Relaxed structures: Pnma YF3(010) on C2/m BaBiO3(010)

2 cells of YF3(010) on 1 of BaBiO3(010), with [100] along [001]; the film is strained by −0.2% and −2.8% in the plane and +1.4% along its normal. The learned potential PET-MAD placed the film on the substrate, for up to three pairs of terminations. DFT then relaxed up to 6 Å on each side of the interface, with the rest of the substrate held and the rest of the film rigid, and the same atoms of each slab alone.

The strained slab of Pnma YF3(010) alone (72 F and 24 Y atoms), relaxed in r2SCAN+rVV10:
96
Lattice="6.1956 0 0 0.0505 8.6554 0 0 0 33.6" pbc="T T F"
F 5.227 2.223 6.848
F 5.251 6.547 6.849
F 2.124 3.214 6.854
F 2.15 7.538 6.853
F 2.982 1.188 8.072
Y 0.804 1.959 8.129
Y 3.908 3.466 8.127
F 6.092 4.236 8.089
F 3.009 5.517 8.076
Y 0.83 6.285 8.129
Y 3.933 7.793 8.127
F 6.117 8.564 8.084
F 5.177 2.183 9.457
F 2.091 3.234 9.458
F 5.204 6.511 9.457
F 2.115 7.563 9.457
F 4.128 0.003 10.291
F 1.042 1.095 10.291
F 4.155 4.329 10.292
F 1.068 5.422 10.291
Y 5.402 1.363 11.604
F 3.238 2.004 11.612
F 0.151 3.419 11.607
Y 2.323 4.057 11.605
Y 5.428 5.69 11.604
F 3.264 6.332 11.613
F 0.175 7.747 11.609
Y 2.348 8.385 11.605
F 1.052 1.115 12.895
F 4.169 4.311 12.898
F 1.077 5.442 12.895
F 4.194 8.638 12.898
F 5.179 2.139 13.775
F 2.086 3.273 13.774
F 5.204 6.466 13.775
F 2.111 7.601 13.774
F 2.997 1.258 15.067
Y 0.834 1.877 15.068
Y 3.936 3.532 15.068
F 6.108 4.157 15.066
F 3.022 5.585 15.067
Y 0.859 6.205 15.068
Y 3.961 7.859 15.068
F 6.133 8.485 15.066
F 5.178 2.142 16.362
F 2.086 3.273 16.361
F 5.204 6.469 16.362
F 2.111 7.6 16.361
F 1.052 1.116 17.239
F 4.171 4.31 17.238
F 1.077 5.443 17.239
F 4.196 8.637 17.238
Y 5.396 1.381 18.532
F 3.233 1.997 18.533
F 0.149 3.427 18.532
Y 2.32 4.052 18.532
Y 5.421 5.708 18.532
F 3.259 6.325 18.533
F 0.174 7.755 18.532
Y 2.345 8.38 18.532
F 1.052 1.115 19.825
F 4.169 4.311 19.827
F 1.077 5.442 19.825
F 4.194 8.638 19.827
F 5.179 2.139 20.705
F 2.086 3.273 20.703
F 5.204 6.466 20.705
F 2.111 7.601 20.703
F 2.996 1.256 21.994
Y 0.829 1.885 22.005
Y 3.935 3.532 22.004
F 6.109 4.158 21.992
F 3.021 5.583 21.994
Y 0.855 6.213 22.005
Y 3.96 7.86 22.004
F 6.135 8.486 21.992
F 5.188 2.155 23.312
F 2.102 3.254 23.311
F 5.213 6.483 23.312
F 2.127 7.581 23.311
F 4.139 0.022 24.156
F 1.052 1.075 24.157
F 4.164 4.349 24.156
F 1.077 5.403 24.157
Y 5.42 1.306 25.487
F 3.243 2.063 25.537
F 0.161 3.352 25.53
Y 2.342 4.113 25.488
Y 5.445 5.634 25.487
F 3.269 6.391 25.537
F 0.186 7.68 25.53
Y 2.367 8.441 25.488
F 4.102 0.035 26.768
F 0.995 1.039 26.777
F 4.127 4.362 26.768
F 1.02 5.366 26.777

The interface (16 Ba, 16 Bi, 72 F, 48 O and 24 Y atoms), relaxed in r2SCAN+rVV10:
176
Lattice="6.1956 0 0 0.0505 8.6554 0 0 0 60.48" pbc="T T F"
O 4.743 8.6 7.907
O 0.8 4.289 7.958
Bi 2.671 4.323 8.759
Ba 6.044 6.508 8.943
Ba 5.872 2.233 8.98
O 2.702 6.595 9.028
O 3.058 2.104 9.094
Bi 3.095 8.654 9.075
O 1.113 0.15 9.927
O 4.877 4.588 10.47
O 1.801 4.191 10.718
O 4.157 8.526 10.838
Bi 6.13 0.001 12.015
Ba 3.089 2.202 12.036
O 5.859 2.278 11.974
Bi 0.043 4.358 11.997
Ba 3.133 6.36 12.015
O 0.414 6.435 12.078
O 1.504 3.981 13.495
O 4.742 4.675 13.495
O 1.619 0.347 13.588
O 4.627 8.308 13.588
Bi 3.098 0 15.075
O 3.562 2.077 15.075
Ba 0.053 2.172 15.075
Bi 3.123 4.328 15.075
Ba 6.193 6.483 15.075
O 2.684 6.579 15.075
O 1.619 0.347 16.562
O 4.627 8.308 16.562
O 1.504 3.981 16.654
O 4.742 4.675 16.654
Bi 0 0 18.141
Ba 3.07 2.155 18.141
O 5.757 2.251 18.141
Bi 0.025 4.328 18.141
O 0.49 6.404 18.141
Ba 3.176 6.5 18.141
O 1.504 3.981 19.628
O 4.742 4.675 19.628
O 1.619 0.347 19.721
O 4.627 8.308 19.721
Bi 3.098 0 21.208
O 3.562 2.077 21.208
Ba 0.053 2.172 21.208
Bi 3.123 4.328 21.208
Ba 6.193 6.483 21.208
O 2.684 6.579 21.208
O 1.619 0.347 22.695
O 4.627 8.308 22.695
O 1.504 3.981 22.787
O 4.742 4.675 22.787
Bi 0 0 24.274
Ba 3.07 2.155 24.274
O 5.757 2.251 24.274
Bi 0.025 4.328 24.274
O 0.49 6.404 24.274
Ba 3.176 6.5 24.274
O 1.504 3.981 25.762
O 4.742 4.675 25.762
O 1.619 0.347 25.854
O 4.627 8.308 25.854
Ba 0.053 6.602 27.244
O 2.772 6.562 27.249
O 3.508 2.07 27.289
Bi 3.216 4.318 27.336
Bi 3.151 8.636 27.333
Ba 0.022 2.119 27.374
O 5.108 4.574 28.628
O 1.484 0.324 28.756
O 4.558 8.427 28.834
O 2.113 4.067 29.584
O 0.689 6.444 29.812
O 6.017 2.341 30.16
Bi 0.186 4.377 30.269
Ba 3.4 6.409 30.319
Ba 3.358 1.873 30.364
Bi 0.477 8.471 30.556
O 2.309 8.455 31.558
O 5.249 5.1 31.752
F 1.366 2.29 32.574
F 4.284 2.873 32.616
F 1.483 6.098 32.614
F 4.528 7.506 32.556
F 0.461 8.44 33.705
Y 5.737 6.04 33.792
Y 2.635 7.736 33.766
F 3.568 5.387 33.858
F 3.56 1.075 33.991
Y 5.732 1.821 33.972
Y 2.619 3.393 34.026
F 0.413 3.993 34.048
F 4.479 7.439 35.14
F 1.383 1.989 35.23
F 1.347 6.391 35.152
F 4.462 3.13 35.253
F 5.498 0.953 36.051
F 2.387 4.196 36.098
F 5.483 5.309 36.08
F 2.396 8.487 36.068
Y 1.131 5.592 37.345
Y 4.247 8.235 37.321
Y 1.125 1.218 37.392
F 3.297 1.866 37.359
F 0.205 3.277 37.361
Y 4.243 3.936 37.4
F 3.308 6.196 37.376
F 0.217 7.623 37.383
F 5.466 0.979 38.661
F 2.388 4.175 38.658
F 5.491 5.307 38.661
F 2.413 8.503 38.658
F 1.353 2.017 39.536
F 4.456 3.151 39.538
F 1.379 6.344 39.536
F 4.481 7.479 39.538
F 3.527 1.133 40.829
Y 5.7 1.758 40.831
Y 2.606 3.413 40.831
F 0.443 4.032 40.83
F 3.553 5.46 40.829
Y 5.725 6.086 40.831
Y 2.631 7.741 40.831
F 0.468 8.36 40.83
F 1.353 2.017 42.124
F 4.457 3.148 42.125
F 1.379 6.345 42.124
F 4.482 7.476 42.125
F 5.465 0.98 43.001
F 2.388 4.174 43.002
F 5.49 5.308 43.001
F 2.413 8.502 43.002
Y 1.119 1.238 44.295
F 3.291 1.863 44.295
F 0.206 3.293 44.296
Y 4.239 3.909 44.295
Y 1.145 5.565 44.295
F 3.316 6.191 44.295
F 0.232 7.62 44.296
Y 4.264 8.237 44.295
F 5.466 0.979 45.59
F 2.388 4.175 45.587
F 5.491 5.307 45.59
F 2.413 8.503 45.587
F 1.353 2.017 46.466
F 4.456 3.151 46.468
F 1.379 6.344 46.466
F 4.481 7.479 46.468
F 3.526 1.132 47.755
Y 5.701 1.757 47.767
Y 2.61 3.405 47.768
F 0.444 4.034 47.757
F 3.551 5.46 47.755
Y 5.726 6.085 47.767
Y 2.635 7.733 47.768
F 0.469 8.362 47.757
F 1.337 2.036 49.074
F 4.448 3.135 49.075
F 1.363 6.364 49.074
F 4.473 7.462 49.075
F 5.471 0.94 49.919
F 2.387 4.214 49.92
F 5.496 5.268 49.919
F 2.413 8.542 49.92
Y 4.215 3.984 51.25
Y 4.24 8.311 51.25
Y 1.098 1.177 51.251
F 3.279 1.938 51.293
F 0.196 3.226 51.3
Y 1.123 5.504 51.251
F 3.304 6.265 51.293
F 0.222 7.554 51.3
F 5.508 0.927 52.531
F 2.445 4.251 52.54
F 5.534 5.255 52.531
F 2.47 8.579 52.54
